Relaxed structures from a DFT study of interstitial H in amorphous In-Ga-Zn oxide (In:Ga:Zn = 10:1:1)

They can include metastable forms and reference structures, such as a clean host or a free molecule. Learned potentials proposed many of the starting structures, and made any amorphous part.

A periodic cell (Ga6In60O105Zn6), relaxed in r2SCAN:
177
Lattice="13.3139 0 0 0 13.3139 0 0 0 13.3139" pbc="T T T"
O 12.494 2.29 0.031
O 2.438 4.959 0.014
In 6.255 6.731 0.144
O 8.696 10.724 0.111
In 6.271 3.38 0.216
Zn 10.812 5.717 0.169
O 1.809 7.815 0.196
In 12.991 7.847 0.157
O 1.9 2.457 0.498
In 6.81 9.633 0.573
In 10.318 9.653 0.681
O 12.701 5.69 0.796
O 4.901 8.509 0.935
O 6.194 11.615 0.873
O 10.077 0.265 0.981
In 8.204 12.648 0.958
O 4.668 2.341 1.055
In 2.95 9.639 1.108
In 13.131 11.466 1.081
O 4.917 5.491 1.183
In 0.482 1.242 1.357
In 3.054 6.493 1.357
O 9.604 3.181 1.642
Ga 8.483 4.722 1.625
O 9.989 5.812 1.941
In 2.991 3.483 1.971
O 1.308 10.57 2.127
O 6.997 3.625 2.241
O 7.42 6.286 2.231
O 11.443 10.837 2.167
O 6.951 0.461 2.322
O 12.814 8.048 2.339
O 12.885 13.149 2.436
O 9.552 9.099 2.596
In 5.255 12.226 2.575
O 2.84 8.156 2.671
O 2.197 5.241 2.807
O 6.815 9.262 2.762
In 11.927 5.82 2.898
O 3.841 10.681 2.866
In 10.857 12.784 2.933
In 5.663 2.044 2.953
O 12.082 3.578 3.13
O 4.177 0.534 3.186
In 5.888 5.245 3.233
O 8.881 11.931 3.213
O 1.592 2.036 3.267
Ga 10.348 2.888 3.278
In 8.767 7.321 3.325
In 4.902 8.635 3.311
O 4.387 3.671 3.53
In 11.46 9.18 3.518
Ga 2.152 10.882 3.727
In 1.163 7.793 3.826
O 10.004 1.204 3.975
O 4.686 6.697 4.08
Ga 2.74 0.873 4.227
O 10.679 7.113 4.16
In 7.976 10.275 4.175
In 7.872 0.171 4.294
O 13.239 6.259 4.391
O 6.354 11.843 4.368
O 1.894 12.532 4.533
In 0.188 3.086 4.583
O 9.556 3.927 4.588
In 3.253 5.273 4.735
O 6.681 1.87 4.79
O 1.485 9.642 4.942
O 11.544 12.388 4.946
O 6.871 5.19 5.081
Zn 7.753 3.511 5.209
O 8.431 8.438 5.191
O 4.762 9.444 5.256
O 1.625 4.225 5.549
O 11.609 9.471 5.537
O 2.184 6.974 5.582
In 0.128 12.688 5.626
O 3.367 1.484 5.803
O 13.007 1.422 5.856
In 10.605 0.616 6.053
O 12.375 4.13 6.098
Ga 10.563 4.197 6.137
In 10.522 7.689 6.157
In 5.378 11.251 6.164
O 8.656 13.273 6.23
O 4.316 4.101 6.309
In 0.393 5.846 6.399
In 3.295 8.589 6.389
In 5.339 1.873 6.491
O 7.353 10.57 6.609
Zn 2.708 3.08 6.71
O 9.961 5.74 6.841
In 13.164 9.509 6.922
O 10.25 2.573 7.035
In 5.924 5.192 6.991
O 7.013 3.188 7.108
O 5.806 13.145 7.126
O 12.42 7.427 7.173
In 7.508 8.581 7.205
O 0.418 11.535 7.347
In 12.586 2.255 7.828
O 7.283 6.564 7.806
O 4.142 7.26 7.805
O 1.698 8.966 7.825
O 4.207 10.553 7.767
O 9.49 8.296 7.939
In 7.8 12.323 7.878
O 11.504 0.282 7.95
O 1.389 2.896 8.05
In 8.568 2.656 8.36
O 4.39 1.848 8.487
O 1.067 6.277 8.456
O 2.731 12.964 8.495
In 9.273 6.183 8.731
In 2.297 10.904 8.681
O 12.393 4.047 8.838
Ga 2.689 7.397 8.898
Zn 13.022 12.559 8.946
O 12.118 9.535 8.967
Zn 10.165 9.755 8.999
O 5.301 5.078 9.051
In 4.768 13.086 9.074
O 8.567 0.743 9.205
O 6.643 8.78 9.188
O 9.254 11.446 9.176
In 2.212 1.485 9.338
In 12.586 7.411 9.335
O 9.501 4.154 9.5
O 6.511 11.848 9.503
Zn 10.33 13.154 9.516
O 0.091 1.119 9.614
In 1.1 4.483 9.552
In 6.102 6.845 9.731
In 5.053 3.221 9.843
In 5.171 10.066 9.79
O 3.259 9.044 9.899
O 7.152 3.023 10.049
O 10.828 6.655 10.15
O 2.865 3.646 10.294
O 0.938 11.334 10.266
In 11.36 3.909 10.59
O 8.076 6.326 10.568
O 2.438 6.585 10.589
O 4.006 11.677 10.597
O 11.733 12.332 10.642
In 7.44 1.14 10.984
O 9.82 9.577 10.997
In 12.464 10.328 10.956
O 5.335 0.82 11.056
In 8.19 10.955 11.07
O 10.836 1.816 11.188
O 0.031 8.277 11.189
O 2.232 0.958 11.324
In 8.311 4.304 11.325
O 13.26 4.53 11.306
In 2.136 8.492 11.54
In 12.664 0.779 11.566
In 3.613 5.191 11.625
O 5.205 6.571 11.634
In 9.385 7.648 11.585
O 6.28 10.243 11.755
In 2.247 12.21 11.818
O 4.883 3.456 11.958
O 7.669 12.764 12.121
In 5.442 12.193 12.198
O 10.233 4.344 12.315
In 3.7 1.627 12.608
O 8.023 2.396 12.592
O 2.309 10.295 12.615
O 0.452 12.947 13.022
O 7.849 7.999 13.061
O 12.308 10.017 13.06
In 10.194 2.145 13.24
In 0.496 4.102 13.205
O 7.599 5.008 13.214
O 10.837 7.696 13.158
O 3.767 12.9 13.255

A periodic cell (Ga6HIn60O105Zn6, charge -1), relaxed in r2SCAN:
178
Lattice="13.3139 0 0 0 13.3139 0 0 0 13.3139" pbc="T T T"
O 2.436 4.97 0.024
O 1.848 7.914 0.046
O 12.565 2.201 0.103
Zn 10.826 5.705 0.121
In 13.034 7.833 0.085
O 8.687 10.765 0.142
In 6.383 3.222 0.185
In 6.311 6.663 0.284
O 1.968 2.44 0.513
In 6.871 9.569 0.632
In 10.313 9.626 0.646
O 12.724 5.684 0.762
O 10.028 0.222 1.02
O 4.725 2.27 0.991
O 6.101 11.457 0.997
In 8.124 12.656 0.974
O 4.987 8.399 1.079
In 3.044 9.619 1.056
In 13.05 11.461 1.086
O 4.831 5.438 1.249
In 3.023 6.59 1.303
In 0.576 1.173 1.418
O 9.601 3.11 1.593
Ga 8.511 4.675 1.635
In 3.196 3.673 1.74
O 9.997 5.78 1.887
O 1.415 10.685 1.909
O 7.002 3.589 2.244
O 7.417 6.241 2.23
O 11.405 10.806 2.172
O 12.781 8.031 2.291
O 6.907 0.423 2.357
O 9.564 9.039 2.539
O 12.848 13.114 2.486
O 2.193 5.28 2.737
O 2.785 8.193 2.658
In 5.224 12.191 2.669
In 5.623 2.029 2.944
In 11.893 5.826 2.878
O 6.865 9.161 2.926
O 3.821 10.641 2.888
In 10.794 12.755 2.955
O 12.044 3.593 3.125
O 4.144 0.526 3.16
Ga 10.323 2.871 3.247
In 5.878 5.218 3.239
O 1.482 1.936 3.294
O 8.834 11.891 3.292
In 8.669 7.367 3.364
In 4.872 8.636 3.381
O 4.364 3.662 3.497
In 11.427 9.135 3.517
Ga 2.077 10.869 3.622
In 1.088 7.804 3.791
O 9.973 1.208 3.982
O 4.7 6.69 4.115
Ga 2.723 0.885 4.212
O 10.615 7.085 4.156
In 7.85 0.192 4.306
In 7.919 10.296 4.347
O 13.177 6.264 4.414
O 6.306 11.86 4.449
O 9.519 3.973 4.506
O 1.916 12.506 4.508
In 0.151 3.058 4.551
In 3.197 5.3 4.653
O 1.066 9.758 4.71
O 6.67 1.916 4.784
O 6.933 5.295 5.048
O 11.45 12.377 4.986
Zn 7.735 3.569 5.234
O 8.438 8.408 5.279
O 4.56 9.519 5.29
In 0.082 12.708 5.435
O 1.613 4.201 5.458
O 2.158 7.053 5.498
O 11.526 9.419 5.561
O 3.368 1.532 5.76
O 12.913 1.412 5.854
In 10.56 0.664 6.095
O 12.353 4.1 6.106
Ga 10.528 4.225 6.057
In 10.542 7.635 6.178
In 5.327 11.247 6.232
O 8.613 13.297 6.221
O 4.299 4.196 6.261
In 0.479 5.812 6.399
In 5.334 1.922 6.476
In 3.281 8.515 6.534
O 7.308 10.526 6.618
Zn 2.726 3.132 6.693
In 5.822 5.426 6.85
O 9.94 5.732 6.846
In 13.144 9.575 6.84
O 10.101 2.655 6.951
O 6.925 3.318 7.103
O 5.787 13.162 7.147
O 12.527 7.37 7.233
In 7.543 8.53 7.285
O 0.309 11.68 7.292
O 4.417 7.066 7.471
O 1.691 9.226 7.68
In 12.588 2.434 7.776
O 4.218 10.592 7.89
In 7.823 12.344 7.884
O 1.397 3.006 8.022
O 7.247 6.458 7.968
O 9.526 8.232 7.984
O 11.27 0.518 8.065
O 1.604 6.056 8.209
In 8.48 2.71 8.336
O 4.328 1.966 8.368
In 2.204 11.077 8.521
O 2.731 13.052 8.48
Zn 12.778 12.758 8.686
O 12.426 4.249 8.838
In 9.294 6.125 8.771
O 12.122 9.559 8.916
Ga 3.304 6.665 8.955
Zn 10.152 9.788 8.977
O 9.358 11.494 9.007
In 4.78 13.134 9.067
O 8.435 0.821 9.195
O 6.727 8.776 9.22
In 2.188 1.558 9.32
In 12.514 7.47 9.334
O 0.08 1.22 9.449
O 4.756 5.341 9.404
O 9.538 4.101 9.523
In 1.173 4.542 9.614
O 6.594 11.913 9.563
In 4.986 3.227 9.849
O 3.773 8.41 9.842
In 5.231 10.064 9.818
Zn 10.271 13.225 9.793
In 6.16 6.895 9.921
O 7.076 3.161 10.036
O 10.806 6.682 10.184
O 2.832 3.416 10.434
O 1.32 10.724 10.444
O 12.109 12.323 10.504
In 11.417 3.797 10.57
O 2.34 6.345 10.623
O 8.109 6.3 10.631
O 4.081 11.714 10.551
O 5.158 1.066 10.843
In 7.299 1.126 10.938
In 12.566 10.311 10.894
O 9.811 9.635 10.985
O 0.085 8.204 11.125
In 8.28 11.181 11.125
O 11.009 1.715 11.186
O 2.007 0.824 11.301
O 0.007 4.252 11.328
In 2.246 8.538 11.277
H 9.498 12.661 11.291
In 8.37 4.272 11.351
In 12.961 0.807 11.509
In 9.377 7.714 11.575
In 3.704 5.192 11.685
O 5.269 6.605 11.811
O 6.391 10.216 11.765
In 2.296 12.069 11.843
O 4.925 3.499 12.008
O 10.309 4.266 12.305
In 5.337 11.995 12.324
O 7.24 12.916 12.334
O 3.088 10.178 12.449
In 3.618 1.655 12.479
O 8.102 2.345 12.491
O 12.34 9.996 13.009
O 10.876 7.686 13.11
O 7.919 7.954 13.147
O 0.522 12.856 13.064
In 10.289 2.05 13.217
O 7.621 4.936 13.239
O 3.729 12.965 13.192
In 0.5 4.044 13.268

A periodic cell (Ga6HIn60O105Zn6, charge -1), relaxed in HSE06:
178
Lattice="13.3139 0 0 0 13.3139 0 0 0 13.3139" pbc="T T T"
In 10.352 2.127 0.018
In 0.45 4.106 0.003
O 2.42 4.882 0.128
O 1.829 7.769 0.076
In 13.022 7.891 0.136
In 6.374 3.232 0.209
Zn 10.816 5.773 0.157
O 8.684 10.744 0.165
In 6.281 6.683 0.251
O 1.952 2.366 0.493
O 12.488 2.475 0.46
In 6.795 9.608 0.644
In 10.296 9.635 0.714
O 12.703 5.781 0.8
O 10.038 0.25 1.047
O 4.706 2.291 1.022
O 4.924 8.481 1.008
In 2.985 9.593 0.99
O 6.141 11.543 0.991
In 13.03 11.493 1.04
In 8.149 12.657 1.033
O 4.847 5.509 1.222
In 0.513 1.21 1.405
In 3 6.51 1.401
Ga 8.488 4.716 1.65
O 9.576 3.164 1.658
O 1.39 10.708 1.839
In 3.031 3.506 1.901
O 9.985 5.826 1.92
O 6.976 3.619 2.245
O 11.405 10.826 2.161
O 7.419 6.267 2.261
O 12.758 8.095 2.317
O 6.917 0.462 2.374
O 12.856 13.115 2.463
O 2.731 8.203 2.625
O 9.548 9.069 2.607
In 5.21 12.2 2.656
O 2.162 5.221 2.807
O 3.784 10.667 2.802
In 11.895 5.866 2.915
O 6.778 9.236 2.877
In 5.631 2.057 2.969
In 10.797 12.793 2.958
O 4.163 0.543 3.17
O 12.008 3.686 3.238
In 5.854 5.242 3.227
O 1.563 2.03 3.262
Ga 10.303 2.926 3.308
In 4.808 8.682 3.339
O 8.83 11.905 3.283
In 8.714 7.341 3.379
O 4.362 3.677 3.5
In 11.428 9.184 3.553
Ga 2.054 10.906 3.552
In 1.079 7.864 3.828
O 9.989 1.238 3.993
O 4.64 6.722 3.998
Ga 2.741 0.904 4.218
O 10.634 7.113 4.184
In 7.822 0.192 4.295
In 7.895 10.277 4.295
O 13.178 6.326 4.447
O 6.286 11.854 4.434
O 1.896 12.546 4.44
In 0.168 3.107 4.556
O 9.49 4.017 4.557
O 1.023 9.825 4.644
In 3.207 5.343 4.697
O 6.648 1.912 4.813
O 11.453 12.428 4.969
O 6.831 5.267 5.076
O 8.396 8.4 5.238
O 4.438 9.572 5.227
Zn 7.705 3.579 5.283
In 0.083 12.735 5.398
O 1.604 4.24 5.482
O 2.159 7.097 5.516
O 11.546 9.404 5.587
O 13.072 1.44 5.81
O 3.409 1.532 5.77
In 10.498 0.647 6.101
Ga 10.537 4.197 6.098
O 8.559 0.004 6.191
O 12.362 4.079 6.164
In 10.581 7.616 6.2
In 5.307 11.208 6.21
O 4.252 4.25 6.274
In 0.496 5.839 6.419
In 5.361 1.843 6.524
In 3.294 8.541 6.569
O 7.254 10.455 6.577
Zn 2.727 3.137 6.664
O 9.983 2.634 6.907
In 5.806 5.382 6.925
O 10.011 5.724 6.893
In 13.135 9.603 6.867
O 6.89 3.287 7.158
O 0.334 11.69 7.219
O 5.801 13.085 7.167
O 12.554 7.373 7.281
In 7.55 8.488 7.27
O 4.423 7.084 7.454
O 1.685 9.27 7.661
In 12.701 2.375 7.756
In 7.823 12.251 7.811
O 4.226 10.504 7.871
O 11.388 0.604 7.976
O 7.287 6.435 7.956
O 9.526 8.211 7.952
O 1.473 2.942 8.053
O 1.646 5.996 8.227
In 8.478 2.704 8.369
In 2.236 11.125 8.444
O 9.643 11.542 8.398
O 2.883 13.048 8.429
O 4.466 1.894 8.467
Zn 12.799 12.696 8.645
In 9.309 6.114 8.787
O 12.482 4.103 8.897
Ga 3.349 6.595 8.936
O 12.124 9.576 8.936
Zn 10.13 9.814 8.911
In 4.884 13.08 9.122
O 8.464 0.804 9.207
O 4.862 5.301 9.235
O 6.688 8.717 9.206
In 2.287 1.504 9.321
O 0.19 1.097 9.429
In 12.477 7.522 9.362
O 6.694 11.782 9.542
Zn 10.223 13.033 9.53
O 9.561 4.088 9.557
In 1.199 4.489 9.629
In 5.033 3.271 9.848
In 5.214 9.995 9.824
In 6.184 6.841 9.91
O 3.764 8.336 9.869
O 7.105 3.14 10.085
O 10.796 6.717 10.196
O 1.184 11.149 10.26
O 2.89 3.431 10.409
O 11.947 12.289 10.418
In 11.452 3.815 10.63
O 2.426 6.226 10.636
O 8.119 6.284 10.64
O 4.123 11.643 10.558
O 9.593 9.613 10.821
In 12.662 10.352 10.865
O 5.293 0.847 10.978
In 7.405 1.136 10.985
H 9.425 12.453 11.03
O 0.149 8.252 11.09
In 8.182 11.121 11.242
O 2.139 0.819 11.29
In 2.286 8.286 11.335
In 12.908 0.651 11.373
O 11.161 1.799 11.372
In 8.397 4.277 11.387
O 0.027 4.367 11.368
In 9.327 7.743 11.572
In 3.678 5.068 11.81
O 5.267 6.459 11.763
O 6.301 10.25 11.822
In 2.335 12.071 11.776
O 4.94 3.393 11.996
O 10.315 4.336 12.328
In 5.403 12.144 12.287
O 2.702 10.093 12.376
O 7.365 12.925 12.376
O 8.132 2.381 12.536
In 3.63 1.6 12.566
O 12.33 10.026 12.967
O 0.418 12.935 13.006
O 10.836 7.763 13.097
O 7.838 7.993 13.119
O 3.715 12.878 13.212
O 7.601 4.951 13.254

A periodic cell (Ga6HIn60O105Zn6, charge +1), relaxed in r2SCAN:
178
Lattice="13.3139 0 0 0 13.3139 0 0 0 13.3139" pbc="T T T"
O 12.513 2.211 0.065
O 2.429 4.875 0.072
O 1.828 7.746 0.053
In 13.02 7.851 0.129
O 8.694 10.689 0.144
In 6.279 3.339 0.241
Zn 10.82 5.688 0.187
In 6.269 6.688 0.268
O 1.922 2.387 0.51
In 6.788 9.619 0.586
In 10.293 9.599 0.741
O 12.718 5.677 0.78
O 4.888 8.436 0.94
O 6.2 11.617 0.867
In 8.199 12.63 0.95
O 10.085 0.23 0.993
In 2.96 9.601 0.959
O 4.672 2.304 1.08
In 13.052 11.447 1.075
O 4.876 5.425 1.228
In 3.028 6.501 1.329
In 0.529 1.153 1.375
O 9.583 3.14 1.639
Ga 8.49 4.69 1.668
O 1.371 10.628 1.928
In 3.021 3.475 1.958
O 10 5.789 1.97
O 11.415 10.789 2.196
O 6.982 3.607 2.287
O 7.425 6.258 2.288
O 12.752 8.045 2.32
O 6.97 0.446 2.355
O 12.882 13.104 2.494
O 2.748 8.177 2.606
In 5.301 12.166 2.609
O 2.131 5.222 2.732
O 9.517 9.057 2.687
O 3.82 10.673 2.745
O 6.723 9.309 2.774
In 11.958 5.83 2.9
In 10.827 12.773 2.948
In 5.668 2.028 2.997
O 12.042 3.592 3.12
O 4.222 0.495 3.166
In 5.85 5.232 3.242
O 8.877 11.896 3.218
O 1.606 1.992 3.261
Ga 10.311 2.892 3.288
In 4.803 8.678 3.307
In 8.787 7.239 3.423
O 4.358 3.676 3.615
In 11.445 9.17 3.59
Ga 2.128 10.898 3.595
In 1.083 7.903 3.816
O 10 1.21 3.998
O 4.656 6.724 4.028
Ga 2.794 0.859 4.194
O 10.704 7.082 4.227
In 7.989 10.212 4.16
In 7.892 0.139 4.305
O 13.247 6.29 4.423
O 6.38 11.804 4.411
In 0.143 3.04 4.527
O 1.944 12.533 4.488
O 9.509 3.98 4.567
In 3.122 5.408 4.598
O 1.1 9.834 4.732
O 6.722 1.867 4.834
O 11.47 12.345 4.965
O 6.803 5.219 5.113
O 8.381 8.381 5.24
O 4.428 9.596 5.178
Zn 7.721 3.553 5.265
O 1.623 4.175 5.411
In 0.103 12.668 5.441
O 2.159 7.125 5.52
O 11.588 9.39 5.635
O 3.543 1.546 5.708
O 12.96 1.394 5.803
In 10.589 0.63 6.083
O 12.376 4.091 6.097
Ga 10.555 4.197 6.111
In 10.635 7.605 6.247
In 5.383 11.167 6.18
O 8.644 13.255 6.251
In 0.502 5.796 6.398
O 3.978 4.531 6.53
In 5.467 1.704 6.556
Zn 2.631 2.956 6.553
In 3.292 8.597 6.567
O 7.336 10.498 6.683
O 9.989 5.719 6.897
In 13.191 9.603 6.913
O 10.109 2.615 6.986
In 5.858 5.458 6.951
O 6.858 3.304 7.149
H 3.363 5.03 7.124
O 5.827 13.033 7.168
O 12.615 7.336 7.346
In 7.585 8.522 7.295
O 0.356 11.686 7.29
O 4.521 7.189 7.458
In 12.63 2.325 7.786
O 1.702 9.209 7.805
O 4.209 10.475 7.813
In 7.83 12.283 7.903
O 11.432 0.446 8.006
O 1.416 2.85 7.982
O 1.952 5.774 8.013
O 7.329 6.489 7.993
O 9.586 8.255 7.997
In 8.483 2.718 8.352
O 2.826 13.101 8.378
O 4.525 1.862 8.471
In 2.248 11.137 8.496
O 12.461 4.157 8.812
In 9.313 6.127 8.81
Ga 3.413 6.651 8.926
Zn 12.917 12.656 8.879
O 12.088 9.64 8.956
Zn 10.131 9.829 9.011
In 4.813 13.076 9.121
O 8.486 0.81 9.21
O 4.917 5.35 9.197
O 9.306 11.544 9.223
O 6.808 8.787 9.294
In 2.22 1.515 9.371
In 12.417 7.577 9.414
O 9.535 4.103 9.546
In 1.183 4.5 9.528
O 6.543 11.8 9.542
Zn 10.312 0.021 9.642
O 0.102 1.178 9.592
In 5.031 3.317 9.796
In 5.186 9.995 9.76
O 3.826 8.311 9.912
In 6.206 6.909 9.967
O 7.097 3.127 10.065
O 0.984 11.373 10.194
O 2.893 3.479 10.295
O 10.807 6.641 10.256
O 2.354 6.252 10.538
O 3.972 11.59 10.484
In 11.422 3.829 10.571
O 11.787 12.376 10.624
O 8.119 6.27 10.67
In 12.548 10.409 10.945
In 7.381 1.157 10.987
O 9.76 9.565 10.977
O 5.309 0.738 11.079
O 0.11 8.296 11.115
In 8.159 10.954 11.059
O 10.867 1.744 11.169
O 2.186 0.869 11.335
O 0.025 4.304 11.293
In 2.255 8.281 11.318
In 8.372 4.26 11.399
In 12.779 0.789 11.563
In 9.364 7.67 11.648
In 3.627 5.057 11.732
O 5.248 6.409 11.773
O 6.255 10.205 11.777
In 2.258 12.108 11.791
O 4.901 3.354 11.964
O 7.672 12.764 12.12
In 5.432 12.13 12.188
O 10.313 4.274 12.334
O 2.514 10.109 12.354
In 3.677 1.554 12.618
O 8.035 2.372 12.584
O 12.304 9.99 13.025
O 0.465 12.878 13.033
O 7.836 7.973 13.116
In 10.234 2.097 13.247
In 0.482 4.039 13.242
O 10.85 7.679 13.184
O 3.74 12.809 13.218
O 7.618 4.966 13.274

A periodic cell (Ga6HIn60O105Zn6, charge +1), relaxed in HSE06:
178
Lattice="13.3139 0 0 0 13.3139 0 0 0 13.3139" pbc="T T T"
O 12.523 2.241 0.082
O 2.428 4.88 0.071
O 1.802 7.742 0.054
In 6.289 3.331 0.233
Zn 10.826 5.702 0.201
In 6.246 6.685 0.245
In 13.006 7.864 0.152
O 8.686 10.678 0.179
O 1.932 2.391 0.514
In 6.762 9.626 0.556
O 12.72 5.692 0.794
In 10.29 9.611 0.757
O 4.852 8.446 0.909
O 6.197 11.63 0.862
In 8.197 12.622 0.948
O 10.061 0.245 1.006
In 2.947 9.604 0.955
O 4.685 2.306 1.076
In 13.046 11.456 1.06
O 4.871 5.452 1.222
In 3.02 6.506 1.33
In 0.533 1.165 1.355
O 9.589 3.158 1.658
Ga 8.486 4.701 1.671
In 3.026 3.475 1.949
O 1.375 10.661 1.902
O 10.008 5.794 1.985
O 11.42 10.786 2.197
O 6.972 3.604 2.273
O 7.439 6.246 2.313
O 12.738 8.055 2.334
O 6.973 0.427 2.371
O 12.856 13.118 2.43
O 2.728 8.182 2.593
In 5.306 12.152 2.616
O 2.143 5.216 2.723
O 9.517 9.05 2.695
O 6.675 9.338 2.719
O 3.809 10.677 2.75
In 11.95 5.842 2.92
In 10.828 12.783 2.948
In 5.676 2.019 2.994
O 4.236 0.485 3.173
O 12.03 3.62 3.166
In 5.847 5.227 3.231
O 8.891 11.899 3.23
O 1.599 1.992 3.262
Ga 10.304 2.905 3.312
In 4.784 8.684 3.297
In 8.784 7.239 3.444
O 4.361 3.672 3.587
In 11.435 9.172 3.596
Ga 2.112 10.916 3.576
In 1.084 7.914 3.822
O 10.009 1.214 4.005
O 4.641 6.721 3.974
In 7.974 10.2 4.077
Ga 2.802 0.868 4.187
In 7.886 0.12 4.313
O 10.684 7.096 4.256
O 13.23 6.326 4.438
O 6.389 11.775 4.412
In 0.147 3.049 4.536
O 1.922 12.552 4.469
O 9.505 3.971 4.605
In 3.126 5.408 4.58
O 1.108 9.837 4.707
O 6.712 1.844 4.837
O 11.499 12.389 4.96
O 6.746 5.183 5.122
O 8.268 8.408 5.186
O 4.448 9.57 5.186
Zn 7.706 3.541 5.284
O 1.625 4.186 5.399
O 2.168 7.118 5.508
In 0.115 12.703 5.465
O 11.62 9.369 5.633
O 3.549 1.556 5.704
O 12.998 1.416 5.817
In 10.576 0.632 6.087
O 12.389 4.099 6.114
Ga 10.567 4.18 6.138
In 5.402 11.136 6.188
O 8.648 13.237 6.249
In 10.716 7.572 6.275
In 0.523 5.802 6.394
O 3.968 4.551 6.518
In 5.468 1.681 6.563
Zn 2.635 2.972 6.552
In 3.3 8.582 6.561
O 7.316 10.49 6.75
O 10.03 5.712 6.925
In 13.197 9.628 6.915
O 10.094 2.602 6.995
In 5.85 5.447 6.965
H 3.362 5.053 7.107
O 6.864 3.275 7.165
O 5.821 13.016 7.169
In 7.593 8.511 7.273
O 0.369 11.696 7.284
O 12.642 7.334 7.371
O 4.491 7.168 7.466
In 12.661 2.305 7.796
O 1.71 9.241 7.756
O 4.211 10.475 7.813
O 9.589 8.258 7.948
In 7.82 12.271 7.894
O 11.463 0.449 7.989
O 1.435 2.828 7.995
O 1.928 5.768 8.035
O 7.34 6.479 7.972
In 8.486 2.721 8.374
O 2.846 13.099 8.399
O 4.556 1.851 8.489
In 2.268 11.141 8.479
O 12.468 4.09 8.847
In 9.313 6.129 8.812
Ga 3.403 6.643 8.942
Zn 12.947 12.657 8.891
O 12.088 9.652 8.965
Zn 10.123 9.815 9.01
In 4.829 13.069 9.133
O 8.498 0.818 9.224
O 4.933 5.333 9.178
O 9.302 11.543 9.195
O 6.756 8.748 9.265
In 2.237 1.509 9.383
In 12.407 7.601 9.424
In 1.182 4.484 9.539
O 6.55 11.79 9.54
O 0.122 1.167 9.626
O 9.542 4.107 9.559
Zn 10.314 13.282 9.587
In 5.044 3.312 9.805
In 5.174 9.978 9.753
O 3.781 8.322 9.911
In 6.215 6.879 9.953
O 7.106 3.128 10.087
O 10.781 6.702 10.238
O 1.01 11.379 10.177
O 2.902 3.487 10.287
O 3.993 11.58 10.488
In 11.426 3.8 10.595
O 2.366 6.241 10.551
O 11.793 12.359 10.613
O 8.121 6.267 10.667
O 9.665 9.558 10.948
In 12.601 10.416 10.942
In 7.405 1.157 10.998
In 8.129 10.972 11.026
O 5.348 0.722 11.084
O 0.116 8.309 11.101
O 10.879 1.756 11.22
O 2.26 0.857 11.325
O 0.018 4.337 11.302
In 2.246 8.272 11.332
In 8.38 4.266 11.406
In 12.744 0.767 11.566
In 3.624 5.038 11.735
O 5.248 6.38 11.748
In 9.333 7.683 11.655
O 6.251 10.217 11.769
In 2.282 12.107 11.779
O 4.901 3.341 11.967
O 7.695 12.758 12.117
In 5.442 12.133 12.184
O 10.311 4.293 12.336
O 2.475 10.109 12.359
In 3.698 1.54 12.634
O 8.042 2.378 12.588
O 12.302 10.001 13.013
O 0.458 12.888 13.007
O 7.793 7.967 13.104
In 0.483 4.059 13.24
O 10.834 7.705 13.179
O 3.752 12.8 13.205
In 10.236 2.11 13.277
O 7.609 4.966 13.278
